Relaxed point defects in CaBa3O4 (R-3m)

Each is one defect in a periodic cell, named by the atoms that it adds and removes. Nearby atoms may have rearranged, and its site needn't be the most stable one. Unless it was free, the lattice is the bulk crystal's, which may come from another functional.

Ba in place of one O atom (Ba22Ca7O27, charge +2), loosely relaxed in r2SCAN:
56
Lattice="-9.44 3.2701 0 -1.888 9.8103 0 0 -4.3601 -12.4904" pbc="T T T"
Ca -5.659 5.44 -12.48
Ca -1.904 5.374 -12.482
O -5.471 1.155 -11.272
O -9.404 7.565 -11.251
O -3.874 -2.238 -11.18
O -1.982 0.871 -11.236
O -7.588 4.354 -11.217
O -9.502 1.142 -11.142
O -3.735 4.45 -11.149
Ba -7.355 0.241 -10.048
Ba -2.023 2.939 -9.953
Ba -3.985 6.653 -9.715
Ba -3.85 -0.072 -9.479
Ba -9.46 3.224 -9.525
Ba -5.639 3.361 -9.495
Ba -7.724 6.543 -9.439
O -3.848 2.068 -7.963
O -8.177 8.736 -7.955
O -1.833 -1.156 -7.876
O -7.575 2.307 -7.93
O -9.797 5.997 -7.856
Ba -10.818 8.442 -7.884
O -5.61 5.495 -7.847
Ba -5.754 1.016 -6.329
Ba -1.927 1.182 -6.288
Ba -7.535 4.334 -6.197
Ba -5.516 7.594 -6.174
Ba -9.408 1.293 -6.076
Ba -3.941 4.235 -6.102
Ba -9.067 7.415 -5.636
O -3.807 0.017 -4.678
O -1.874 3.304 -4.654
O -5.746 3.249 -4.616
O -9.455 3.322 -4.552
O -3.812 6.564 -4.555
O -9.478 9.775 -4.643
O -7.329 6.4 -4.378
Ba -3.716 2.138 -2.987
Ba -1.887 5.456 -2.967
Ba -7.529 2.161 -2.908
Ba -3.778 8.709 -2.921
Ba -7.437 8.775 -2.908
Ba -9.409 5.366 -2.765
Ba -5.618 5.377 -2.844
O -1.914 1.068 -1.258
O -3.718 4.256 -1.3
O -1.901 7.608 -1.258
O -9.372 7.667 -1.335
O -5.675 7.657 -1.259
O -7.513 10.884 -1.312
O -7.561 4.319 -1.206
Ca -5.584 3.122 -0.054
Ca -3.812 6.414 -0.099
Ca -7.542 6.733 -0.07
Ca -9.33 9.797 -0.059
Ca -1.899 3.286 -0.034

Ba in place of one O atom (Ba22Ca7O27, charge +4), loosely relaxed in r2SCAN:
56
Lattice="-9.44 3.2701 0 -1.888 9.8103 0 0 -4.3601 -12.4904" pbc="T T T"
Ca -7.802 2.16 -12.482
Ca -11.189 8.513 -12.475
Ba -1.87 1.101 -12.259
O -3.655 -2.168 -11.238
O -5.755 1.159 -11.155
O -3.783 4.213 -11.234
O -7.661 4.455 -11.241
O -9.462 1.016 -11.143
O -9.351 7.668 -11.143
Ba -7.556 0.006 -9.545
Ba -5.675 3.311 -9.451
Ba -3.872 -0.057 -9.392
Ba -9.319 3.216 -9.375
Ba -1.88 3.385 -9.379
Ba -7.509 6.534 -9.445
Ba -3.799 6.513 -9.447
O -1.893 -1.054 -7.976
O -3.757 2.161 -7.972
O -7.58 2.221 -7.873
O -9.453 5.42 -7.929
O -1.885 5.388 -7.905
O -7.482 8.762 -7.904
O -5.683 5.464 -7.813
Ba -9.385 7.635 -6.257
Ba -1.908 7.622 -6.258
Ba -5.675 1.11 -6.214
Ba -1.892 1.082 -6.233
Ba -3.804 4.33 -6.232
Ba -7.559 4.387 -6.199
Ba -5.643 7.637 -6.185
O -9.483 3.227 -4.573
O -1.807 3.291 -4.644
O -3.778 6.473 -4.613
O -9.48 9.852 -4.647
O -3.791 0.016 -4.475
O -5.628 3.255 -4.546
O -7.546 6.59 -4.543
Ba -1.874 5.443 -3.169
Ba -7.534 2.221 -3.007
Ba -3.696 2.211 -3.002
Ba -9.423 5.402 -3.009
Ba -5.707 5.45 -2.987
Ba -3.783 8.653 -3.004
Ba -7.618 8.771 -2.992
O -1.818 0.773 -1.302
O -5.957 7.741 -1.315
O -7.307 11.123 -1.319
O -7.554 4.36 -1.247
O -3.798 4.769 -1.088
O -9.78 7.388 -1.119
O -10.94 10.724 -1.115
Ca -1.746 2.483 -0.014
Ca -5.569 3.502 -0.002
Ca -4.539 6.805 -0.011
Ca -5.66 9.817 -0.03
Ca -8.816 10.351 -0.014

Ba in place of one O atom (Ba22Ca7O27, charge -2), loosely relaxed in r2SCAN:
56
Lattice="-9.44 3.2701 0 -1.888 9.8103 0 0 -4.3601 -12.4904" pbc="T T T"
Ca -1.892 5.463 -12.45
O -3.849 -2.169 -11.267
O -1.843 1.023 -11.273
O -5.61 1.129 -11.268
O -9.441 1.15 -11.324
O -3.813 4.335 -11.297
O -9.418 7.605 -11.294
O -7.556 4.345 -11.235
Ba -7.383 0.087 -9.719
Ba -1.882 3.073 -9.747
Ba -3.951 6.622 -9.715
Ba -3.764 -0.005 -9.532
Ba -9.395 3.161 -9.481
Ba -5.596 3.345 -9.495
Ba -7.654 6.543 -9.496
O -1.911 -0.987 -7.893
O -3.844 2.105 -7.925
O -7.478 2.253 -7.885
O -9.423 5.341 -7.914
O -5.789 5.475 -7.898
Ba -1.895 5.457 -7.901
O -7.431 8.699 -7.912
Ba -5.734 1.019 -6.283
Ba -1.935 1.199 -6.29
Ba -5.567 7.625 -6.283
Ba -7.563 4.364 -6.25
Ba -9.45 1.282 -6.061
Ba -3.944 4.272 -6.085
Ba -9.274 7.546 -6.09
O -3.77 0.015 -4.603
O -5.719 3.243 -4.519
O -1.887 3.222 -4.466
O -9.46 3.326 -4.515
O -7.495 6.513 -4.53
O -3.808 6.566 -4.492
O -9.417 9.836 -4.502
Ba -1.893 5.461 -2.985
Ba -7.531 8.729 -2.985
Ba -7.554 2.177 -2.886
Ba -3.778 2.161 -2.936
Ba -9.441 5.449 -2.899
Ba -5.677 5.448 -2.906
Ba -3.794 8.742 -2.922
O -1.902 1.098 -1.283
O -3.779 4.35 -1.31
O -7.547 4.359 -1.27
O -5.683 7.641 -1.292
O -1.913 7.634 -1.301
O -9.411 7.662 -1.316
O -7.546 10.866 -1.29
Ca -5.636 3.227 -0.026
Ca -1.854 3.309 -0.041
Ca -7.569 6.587 -0.017
Ca -3.827 6.551 -0.047
Ca -9.39 9.769 -0.028
Ca -5.707 9.779 -0.003

Ba in place of one O atom (Ba22Ca7O27, charge -1, atomic moments summing to 0.6 μB), loosely relaxed in r2SCAN:
56
Lattice="-9.44 3.2701 0 -1.888 9.8103 0 0 -4.3601 -12.4904" pbc="T T T"
Ca -1.89 5.438 -12.47
O -3.86 -2.175 -11.255
O -1.857 1.015 -11.253
O -9.436 1.106 -11.259
O -5.605 1.139 -11.266
O -3.803 4.335 -11.291
O -9.406 7.601 -11.272
O -7.556 4.346 -11.226
Ba -7.358 0.119 -9.762
Ba -3.962 6.643 -9.769
Ba -1.892 3.06 -9.729
Ba -3.779 -0.009 -9.529
Ba -9.398 3.171 -9.483
Ba -5.591 3.347 -9.495
Ba -7.647 6.532 -9.501
O -1.928 -0.993 -7.901
O -3.854 2.092 -7.913
O -7.47 2.264 -7.89
O -9.398 5.345 -7.898
Ba -1.885 5.433 -7.912
O -5.676 5.491 -7.891
O -7.541 8.682 -7.918
Ba -5.743 1.012 -6.281
Ba -1.931 1.191 -6.287
Ba -5.566 7.631 -6.278
Ba -7.552 4.365 -6.246
Ba -9.439 1.304 -6.071
Ba -3.972 4.244 -6.055
Ba -9.269 7.53 -6.061
O -3.77 0.014 -4.61
O -5.714 3.23 -4.518
O -9.454 3.347 -4.526
O -1.893 3.27 -4.527
O -7.498 6.517 -4.538
O -3.815 6.564 -4.512
O -9.431 9.831 -4.503
Ba -1.897 5.47 -2.977
Ba -7.53 8.735 -2.983
Ba -3.767 2.15 -2.929
Ba -7.558 2.181 -2.889
Ba -9.446 5.445 -2.887
Ba -5.676 5.45 -2.899
Ba -3.795 8.745 -2.928
O -1.896 1.1 -1.279
O -3.767 4.341 -1.316
O -7.554 4.367 -1.27
O -5.689 7.644 -1.297
O -1.911 7.632 -1.297
O -9.421 7.654 -1.305
O -7.543 10.873 -1.301
Ca -5.626 3.213 -0.032
Ca -1.862 3.336 -0.045
Ca -7.565 6.61 -0.023
Ca -3.822 6.555 -0.041
Ca -9.395 9.778 -0.022
Ca -5.714 9.766 -0.014

Ca in place of one O atom (Ba21Ca8O27, charge +2), relaxed in r2SCAN:
56
Lattice="-9.44 3.2701 0 -1.888 9.8103 0 0 -4.3601 -12.4904" pbc="T T T"
Ca -7.715 2.145 -12.45
Ca -5.655 5.452 -12.451
Ca -1.765 -1.726 -12.391
Ca -5.59 -0.931 -12.446
Ca -4.378 2.4 -12.398
Ca -8.951 5.88 -12.39
Ca -11.158 8.615 -12.447
O -3.731 -2.263 -11.198
O -9.413 0.913 -11.18
O -5.799 1.177 -11.172
O -3.866 4.316 -11.164
O -7.53 4.402 -11.229
O -9.289 7.754 -11.174
Ba -7.54 0.014 -9.483
Ba -9.382 3.26 -9.469
Ba -3.799 0.004 -9.433
Ba -5.742 3.316 -9.439
Ba -1.938 3.301 -9.444
Ba -3.794 6.505 -9.433
Ba -7.506 6.56 -9.447
O -1.907 -1.062 -7.921
O -3.776 2.175 -7.914
O -9.459 5.399 -7.891
O -1.858 5.45 -7.88
O -7.513 8.698 -7.895
O -7.537 2.224 -7.804
O -5.687 5.479 -7.794
Ba -0.015 -2.131 -6.303
Ba -3.816 4.327 -6.277
Ba -9.392 7.613 -6.304
Ba -5.647 1.085 -6.199
Ba -1.899 1.074 -6.201
Ba -7.57 4.375 -6.18
Ba -5.661 7.669 -6.172
O -1.856 3.264 -4.652
O -9.443 9.835 -4.658
O -5.622 3.254 -4.555
O -3.8 6.52 -4.632
O -9.469 3.235 -4.541
O -7.57 6.593 -4.526
O -3.78 0.012 -4.408
Ba -1.886 5.452 -3.371
Ba -7.518 2.201 -2.969
Ba -9.441 5.429 -2.97
Ba -5.686 5.46 -2.958
Ba -3.719 2.223 -2.919
Ba -7.613 8.75 -2.917
Ba -3.755 8.664 -2.909
O -1.858 0.909 -1.284
O -7.563 4.357 -1.29
O -5.834 7.672 -1.306
O -7.418 11.053 -1.28
O -3.794 4.655 -1.175
O -9.691 7.431 -1.159
O -1.593 7.498 -1.18
Ca -1.877 5.447 -0.412

Ca in place of one O atom (Ba21Ca8O27, charge +4), loosely relaxed in r2SCAN:
56
Lattice="-9.44 3.2701 0 -1.888 9.8103 0 0 -4.3601 -12.4904" pbc="T T T"
Ca -1.778 -1.796 -12.475
Ca -5.597 -0.889 -12.455
Ca -7.764 2.143 -12.455
Ca -4.458 2.429 -12.47
Ca -8.874 5.927 -12.48
Ca -11.203 8.567 -12.46
O -3.671 -2.203 -11.202
O -9.462 0.956 -11.154
O -5.798 1.182 -11.163
O -3.809 4.251 -11.198
O -7.614 4.464 -11.21
O -9.314 7.698 -11.161
Ba -7.547 0.011 -9.52
Ba -3.852 -0.039 -9.435
Ba -9.351 3.231 -9.426
Ba -5.7 3.313 -9.441
Ba -1.871 3.354 -9.42
Ba -3.801 6.5 -9.437
Ba -7.494 6.551 -9.44
O -1.898 -1.05 -7.977
O -3.749 2.169 -7.979
O -7.626 2.237 -7.894
O -1.874 5.344 -7.915
O -9.456 5.409 -7.937
O -7.452 8.791 -7.917
O -5.685 5.467 -7.782
Ba -0.022 -2.167 -6.285
Ba -9.377 7.615 -6.29
Ba -5.665 1.107 -6.212
Ba -1.899 1.088 -6.24
Ba -3.797 4.314 -6.25
Ba -7.574 4.372 -6.179
Ba -5.644 7.655 -6.177
O -9.474 9.836 -4.669
O -1.801 3.292 -4.64
O -3.77 6.493 -4.619
O -3.796 0.025 -4.451
O -9.49 3.228 -4.544
O -5.642 3.247 -4.525
O -7.538 6.578 -4.522
Ba -1.87 5.448 -3.252
Ba -7.545 2.202 -2.978
Ba -3.708 2.21 -2.978
Ba -9.42 5.414 -2.979
Ba -5.687 5.451 -2.967
Ba -3.792 8.659 -2.97
Ba -7.609 8.766 -2.969
O -1.83 0.839 -1.302
O -7.548 4.359 -1.276
O -5.913 7.712 -1.303
O -7.35 11.092 -1.306
O -3.719 4.721 -1.014
O -1.585 7.414 -1.045
O -9.776 7.482 -1.048
Ca -1.871 5.459 -0.163
Ca -5.655 9.816 0.001

Ca in place of one O atom (Ba21Ca8O27, charge -2), relaxed in r2SCAN:
56
Lattice="-9.44 3.2701 0 -1.888 9.8103 0 0 -4.3601 -12.4904" pbc="T T T"
Ca -9.436 -1.086 -12.481
O -9.447 1.124 -11.311
O -3.792 4.336 -11.292
O -9.421 7.619 -11.285
O -3.743 -2.207 -11.23
O -5.696 1.061 -11.223
O -1.868 1.132 -11.232
O -7.553 4.35 -11.246
Ba -7.48 0.036 -9.619
Ba -3.769 -0.009 -9.554
Ba -1.879 3.185 -9.648
Ba -3.847 6.565 -9.611
Ba -9.418 3.202 -9.525
Ba -5.623 3.3 -9.536
Ba -7.596 6.546 -9.532
O -1.905 -1.023 -7.908
O -3.81 2.131 -7.938
O -7.517 2.23 -7.91
O -9.424 5.388 -7.939
Ca -1.892 5.442 -7.901
O -5.741 5.455 -7.924
O -7.47 8.712 -7.927
Ba -5.708 1.05 -6.297
Ba -1.915 1.161 -6.302
Ba -7.556 4.373 -6.288
Ba -5.615 7.625 -6.295
Ba -0.01 -2.103 -6.178
Ba -3.85 4.332 -6.189
Ba -9.37 7.609 -6.198
O -3.78 0.016 -4.597
O -9.448 3.244 -4.607
O -5.657 3.288 -4.606
O -7.568 6.551 -4.601
O -1.883 3.227 -4.519
O -3.802 6.563 -4.535
O -9.419 9.837 -4.534
Ba -3.783 2.187 -2.963
Ba -9.446 5.442 -2.961
Ba -1.892 5.446 -2.997
Ba -5.67 5.459 -2.959
Ba -7.549 8.723 -2.984
Ba -3.784 8.738 -2.963
Ba -7.548 2.184 -2.948
O -1.896 1.105 -1.309
O -7.54 4.359 -1.303
O -3.797 4.371 -1.297
O -9.433 7.627 -1.322
O -5.662 7.626 -1.307
O -1.892 7.636 -1.327
O -7.555 10.889 -1.302
Ca -5.678 3.259 -0.027
Ca -1.859 3.253 -0.032
Ca -7.574 6.549 -0.006
Ca -3.785 6.562 -0.036
Ca -9.416 9.809 -0.02
Ca -5.667 9.789 -0.004

Ca in place of one O atom (Ba21Ca8O27, charge -4), loosely relaxed in r2SCAN:
56
Lattice="-9.44 3.2701 0 -1.888 9.8103 0 0 -4.3601 -12.4904" pbc="T T T"
Ca -1.897 5.464 -12.433
O -9.44 1.155 -11.353
O -3.883 -2.154 -11.307
O -1.851 0.986 -11.32
O -5.587 1.151 -11.307
O -3.822 4.341 -11.313
O -9.428 7.597 -11.318
O -7.557 4.343 -11.248
Ba -7.358 0.089 -9.708
Ba -1.873 3.044 -9.74
Ba -3.981 6.631 -9.694
Ba -3.768 -0.006 -9.541
Ba -9.393 3.142 -9.475
Ba -5.585 3.349 -9.486
Ba -7.67 6.551 -9.487
O -1.907 -0.992 -7.906
O -3.827 2.107 -7.938
O -7.476 2.243 -7.88
O -9.437 5.346 -7.912
O -5.818 5.475 -7.914
O -7.406 8.701 -7.911
Ca -1.886 5.437 -7.828
Ba -5.733 1.019 -6.287
Ba -1.924 1.195 -6.284
Ba -5.561 7.61 -6.283
Ba -7.556 4.366 -6.24
Ba -3.932 4.273 -6.068
Ba -9.274 7.551 -6.087
Ba -9.445 1.284 -6.043
O -3.767 0.015 -4.592
O -5.748 3.226 -4.495
O -9.465 3.359 -4.486
O -7.471 6.492 -4.511
O -3.798 6.577 -4.462
O -9.406 9.843 -4.491
O -1.89 3.206 -4.443
Ba -1.886 5.45 -3.01
Ba -7.526 8.717 -3.007
Ba -7.573 2.178 -2.887
Ba -3.779 2.163 -2.947
Ba -5.67 5.447 -2.917
Ba -9.436 5.465 -2.9
Ba -3.794 8.752 -2.926
O -1.912 1.096 -1.27
O -3.777 4.348 -1.321
O -7.541 4.363 -1.252
O -1.922 7.624 -1.29
O -9.398 7.678 -1.311
O -5.686 7.652 -1.293
O -7.558 10.856 -1.294
Ca -1.864 3.303 -0.057
Ca -3.82 6.548 -0.056
Ca -5.641 3.226 -0.038
Ca -7.561 6.589 -0.022
Ca -9.392 9.762 -0.035
Ca -5.721 9.788 -0.007

Ca in place of one O atom (Ba21Ca8O27, charge +3, atomic moments summing to 0.3 μB), loosely relaxed in r2SCAN:
56
Lattice="-9.44 3.2701 0 -1.888 9.8103 0 0 -4.3601 -12.4904" pbc="T T T"
Ca -5.614 -0.911 -12.455
Ca -7.732 2.141 -12.456
Ca -5.657 5.451 -12.463
Ca -11.172 8.61 -12.46
Ca -1.767 -1.756 -12.422
Ca -4.417 2.411 -12.423
Ca -8.919 5.902 -12.426
O -3.693 -2.231 -11.197
O -9.431 0.93 -11.161
O -5.815 1.172 -11.169
O -3.858 4.299 -11.181
O -7.567 4.457 -11.2
O -9.306 7.727 -11.159
Ba -7.546 0.012 -9.477
Ba -3.829 -0.038 -9.46
Ba -9.367 3.248 -9.459
Ba -1.891 3.343 -9.459
Ba -5.717 3.302 -9.432
Ba -3.784 6.492 -9.425
Ba -7.494 6.567 -9.431
O -1.903 -1.057 -7.952
O -3.75 2.169 -7.957
O -9.452 5.404 -7.921
O -1.886 5.397 -7.867
O -7.488 8.76 -7.873
O -7.574 2.224 -7.839
O -5.69 5.47 -7.788
Ba -0.014 -2.15 -6.303
Ba -3.806 4.312 -6.269
Ba -9.385 7.608 -6.313
Ba -5.653 1.095 -6.202
Ba -1.899 1.084 -6.228
Ba -7.571 4.371 -6.174
Ba -5.649 7.658 -6.167
O -9.453 9.834 -4.663
O -1.832 3.271 -4.646
O -3.779 6.506 -4.622
O -9.487 3.225 -4.543
O -5.63 3.254 -4.531
O -7.556 6.593 -4.529
O -3.783 0.015 -4.428
Ba -1.873 5.444 -3.331
Ba -7.531 2.203 -2.98
Ba -9.428 5.416 -2.98
Ba -5.688 5.452 -2.968
Ba -3.714 2.218 -2.938
Ba -3.771 8.661 -2.929
Ba -7.604 8.754 -2.935
O -1.836 0.89 -1.296
O -7.557 4.356 -1.276
O -5.87 7.688 -1.297
O -7.398 11.058 -1.299
O -3.783 4.682 -1.11
O -9.717 7.455 -1.125
O -1.594 7.479 -1.119
Ca -1.884 5.453 -0.33

Ca in place of one O atom (Ba21Ca8O27, charge -1, atomic moments summing to 0.5 μB), relaxed in r2SCAN:
56
Lattice="-9.44 3.2701 0 -1.888 9.8103 0 0 -4.3601 -12.4904" pbc="T T T"
Ca -1.887 5.444 -12.487
O -9.447 1.114 -11.269
O -3.796 4.329 -11.292
O -9.409 7.611 -11.277
O -3.736 -2.215 -11.215
O -5.701 1.062 -11.219
O -1.878 1.127 -11.226
O -7.55 4.348 -11.249
Ba -7.454 0.056 -9.676
Ba -1.878 3.178 -9.656
Ba -3.863 6.579 -9.667
Ba -3.773 -0.001 -9.555
Ba -9.417 3.224 -9.525
Ba -5.623 3.302 -9.528
Ba -7.605 6.538 -9.536
O -1.919 -1.034 -7.926
O -3.804 2.131 -7.934
O -7.523 2.221 -7.919
O -9.41 5.395 -7.925
Ca -1.893 5.447 -7.902
O -5.653 5.462 -7.92
O -7.554 8.708 -7.93
Ba -5.709 1.056 -6.294
Ba -1.914 1.144 -6.295
Ba -7.557 4.358 -6.29
Ba -5.602 7.632 -6.29
Ba -9.447 1.185 -6.165
Ba -9.356 7.585 -6.166
Ba -3.878 4.299 -6.147
O -3.782 0.014 -4.603
O -9.438 3.254 -4.609
O -5.641 3.299 -4.6
O -1.884 3.254 -4.554
O -7.585 6.558 -4.619
O -3.812 6.554 -4.549
O -9.421 9.827 -4.541
Ba -7.547 2.176 -2.956
Ba -1.894 5.461 -2.979
Ba -7.545 8.729 -2.974
Ba -3.788 8.728 -2.967
Ba -3.775 2.17 -2.946
Ba -9.444 5.435 -2.947
Ba -5.675 5.473 -2.942
O -1.885 1.113 -1.312
O -7.547 4.352 -1.3
O -3.799 4.363 -1.302
O -9.439 7.617 -1.313
O -5.667 7.631 -1.298
O -1.889 7.648 -1.32
O -7.552 10.898 -1.304
Ca -5.674 3.256 -0.024
Ca -1.859 3.27 -0.04
Ca -7.581 6.571 -0.024
Ca -3.776 6.565 -0.042
Ca -9.409 9.81 -0.022
Ca -5.676 9.775 -0.018

Ca in place of one O atom (Ba21Ca8O27, charge -3, atomic moments summing to 0.4 μB), loosely relaxed in r2SCAN:
56
Lattice="-9.44 3.2701 0 -1.888 9.8103 0 0 -4.3601 -12.4904" pbc="T T T"
Ca -1.891 5.461 -12.425
O -3.847 -2.164 -11.287
O -1.864 1.042 -11.267
O -5.643 1.133 -11.271
O -9.439 1.162 -11.34
O -3.828 4.324 -11.309
O -9.407 7.597 -11.292
O -7.556 4.346 -11.233
Ba -3.935 6.613 -9.656
Ba -3.783 -0.002 -9.552
Ba -7.388 0.054 -9.639
Ba -1.865 3.105 -9.647
Ba -9.403 3.141 -9.473
Ba -5.585 3.345 -9.491
Ba -7.64 6.538 -9.515
O -1.949 -0.973 -7.9
O -3.818 2.098 -7.928
O -7.464 2.236 -7.883
O -9.42 5.361 -7.919
O -5.796 5.49 -7.913
O -7.474 8.708 -7.92
Ca -1.804 5.402 -7.822
Ba -5.706 1.052 -6.273
Ba -1.911 1.184 -6.277
Ba -7.556 4.365 -6.253
Ba -5.598 7.627 -6.287
Ba -9.434 1.189 -6.091
Ba -3.865 4.3 -6.12
Ba -9.328 7.577 -6.124
O -3.771 0.01 -4.587
O -9.461 3.302 -4.558
O -5.709 3.252 -4.539
O -7.526 6.522 -4.545
O -3.814 6.572 -4.5
O -9.398 9.84 -4.501
O -1.881 3.197 -4.434
Ba -1.891 5.453 -3.002
Ba -7.536 8.723 -2.984
Ba -7.569 2.178 -2.911
Ba -3.788 2.168 -2.948
Ba -9.435 5.44 -2.914
Ba -5.677 5.453 -2.941
Ba -3.789 8.748 -2.93
O -1.904 1.104 -1.282
O -7.544 4.357 -1.271
O -3.795 4.366 -1.319
O -5.679 7.634 -1.307
O -1.911 7.633 -1.304
O -9.419 7.662 -1.322
O -7.563 10.87 -1.296
Ca -5.654 3.236 -0.023
Ca -1.859 3.306 -0.034
Ca -7.571 6.575 -0.013
Ca -3.826 6.55 -0.038
Ca -9.406 9.774 -0.016
Ca -5.701 9.788 -0.008
